Relaxed structures: monolayer PtTe2 on W(111)

The learned potential PET-MAD placed the sheet on the contact. DFT then relaxed the sheet and the contact's outer planes.

The sheet on a slab of the contact (Pt9Te18W63), relaxed in r2SCAN+rVV10:
90
Lattice="11.8758 0 0 -5.9379 10.2847 0 0 0 26.2371" pbc="T T F"
W 9.331 0.49 7.044
W 1.696 1.959 7.044
W 5.938 3.428 7.044
W -1.697 4.897 7.044
W 2.545 6.367 7.044
W 6.786 7.836 7.044
W -0.848 9.305 7.044
W 6.786 0.98 7.761
W -0.848 2.449 7.761
W 3.393 3.918 7.761
W 7.634 5.387 7.761
W 0 6.856 7.761
W 4.241 8.326 7.761
W -3.393 9.795 7.761
W 0 0 8.479
W 4.241 1.469 8.479
W 8.483 2.938 8.479
W 0.848 4.408 8.479
W 5.09 5.877 8.479
W -2.545 7.346 8.479
W 1.696 8.816 8.479
W 9.331 0.49 9.523
W 1.696 1.959 9.523
W 5.938 3.428 9.523
W -1.697 4.897 9.523
W 2.545 6.367 9.523
W 6.786 7.836 9.523
W -0.848 9.305 9.523
W 6.786 0.98 10.392
W -0.848 2.449 10.392
W 3.393 3.918 10.392
W 7.634 5.387 10.392
W 0 6.856 10.392
W 4.241 8.326 10.392
W -3.393 9.795 10.392
W 0 0 11.327
W 4.241 1.469 11.327
W 8.483 2.938 11.327
W 0.848 4.408 11.327
W 5.09 5.877 11.327
W -2.545 7.346 11.327
W 1.696 8.816 11.327
W 9.331 0.49 12.276
W 1.696 1.959 12.276
W 5.938 3.428 12.276
W -1.697 4.897 12.276
W 2.545 6.367 12.276
W 6.786 7.836 12.276
W -0.848 9.305 12.276
W 6.786 0.98 13.136
W 7.636 5.414 13.091
W 4.263 8.31 13.089
W -3.417 9.784 13.09
W -0.866 2.414 13.161
W 3.431 3.921 13.162
W -0.021 6.888 13.161
W 4.241 1.423 13.884
W 8.443 2.962 13.884
W 0.848 4.407 13.915
W 1.737 8.838 13.883
W 0.03 0.006 14.005
W 5.068 5.9 14.007
W -2.554 7.315 14.005
Te 0.4 2.284 15.723
Te 2.905 5.083 15.728
Te 7.144 5.134 15.706
Te -0.771 5.851 15.722
Te 4.269 8.874 15.704
Te -2.935 9.492 15.706
Te 8.763 2.047 16.39
Te 4.866 2.158 16.392
Te 0.783 9.011 16.388
Pt -3.077 6.537 17.112
Pt 4.658 6.734 17.102
Pt -4.98 10.226 17.106
Pt -1.158 3.131 17.74
Pt 2.951 3.308 17.744
Pt 6.853 3.279 17.688
Pt 0.745 6.775 17.738
Pt 2.805 10.049 17.685
Pt -1.184 10.169 17.683
Te 6.781 7.834 18.218
Te 10.989 0.67 18.859
Te 0.845 4.405 18.934
Te 4.949 4.776 18.86
Te -1.518 7.771 18.858
Te 2.694 1.038 18.991
Te 8.881 4.486 18.995
Te 2.839 7.688 18.991
Te 6.783 0.974 19.162

The sheet on a slab of the contact (Pt9Te18W70), relaxed in r2SCAN+rVV10:
97
Lattice="11.8758 0 0 -5.9379 10.2847 0 0 0 27.1311" pbc="T T F"
W 0 0 7.042
W 4.241 1.469 7.042
W 8.483 2.938 7.042
W 0.848 4.408 7.042
W 5.09 5.877 7.042
W -2.545 7.346 7.042
W 1.696 8.816 7.042
W 9.331 0.49 7.761
W 1.696 1.959 7.761
W 5.938 3.428 7.761
W -1.697 4.897 7.761
W 2.545 6.367 7.761
W 6.786 7.836 7.761
W -0.848 9.305 7.761
W 6.786 0.98 8.446
W -0.848 2.449 8.446
W 3.393 3.918 8.446
W 7.634 5.387 8.446
W 0 6.856 8.446
W 4.241 8.326 8.446
W -3.393 9.795 8.446
W 0 0 9.523
W 4.241 1.469 9.523
W 8.483 2.938 9.523
W 0.848 4.408 9.523
W 5.09 5.877 9.523
W -2.545 7.346 9.523
W 1.696 8.816 9.523
W 9.331 0.49 10.382
W 1.696 1.959 10.382
W 5.938 3.428 10.382
W -1.697 4.897 10.382
W 2.545 6.367 10.382
W 6.786 7.836 10.382
W -0.848 9.305 10.382
W 6.786 0.98 11.325
W -0.848 2.449 11.325
W 3.393 3.918 11.325
W 7.634 5.387 11.325
W 0 6.856 11.325
W 4.241 8.326 11.325
W -3.393 9.795 11.325
W 0 0 12.231
W 4.241 1.469 12.231
W 8.483 2.938 12.231
W 0.848 4.408 12.231
W 5.09 5.877 12.231
W -2.545 7.346 12.231
W 1.696 8.816 12.231
W 9.331 0.49 13.197
W 1.696 1.959 13.197
W 5.938 3.428 13.197
W -1.697 4.897 13.197
W 2.545 6.367 13.197
W 6.786 7.836 13.197
W -0.848 9.305 13.197
W 6.786 0.98 14.014
W -0.875 2.425 14.042
W 3.427 3.907 14.042
W 7.64 5.414 13.977
W -0.007 6.891 14.042
W 4.262 8.307 13.976
W -3.42 9.787 13.976
W 4.229 1.407 14.78
W 8.435 2.98 14.78
W 0.848 4.407 14.81
W 1.756 8.835 14.779
W 0.016 0.022 14.89
W 5.061 5.879 14.891
W -2.534 7.321 14.889
Te 0.423 2.271 16.613
Te 2.906 5.11 16.616
Te 7.124 5.154 16.618
Te -0.794 5.841 16.608
Te 4.295 8.881 16.616
Te -2.942 9.467 16.617
Te 8.774 2.042 17.28
Te 4.865 2.169 17.281
Te 0.773 9.006 17.278
Pt -3.099 6.559 18.033
Pt 4.687 6.744 18.023
Pt -4.987 10.197 18.026
Pt -1.147 3.119 18.637
Pt 2.955 3.322 18.638
Pt 6.857 3.276 18.568
Pt 0.731 6.772 18.631
Pt 2.801 10.048 18.567
Pt -1.183 10.174 18.567
Te 6.781 7.835 19.175
Te 10.98 0.671 19.759
Te 0.845 4.405 19.831
Te 4.951 4.766 19.759
Te -1.51 7.777 19.757
Te 2.697 1.045 19.878
Te 8.886 4.48 19.881
Te 2.83 7.688 19.877
Te 6.784 0.976 20.048
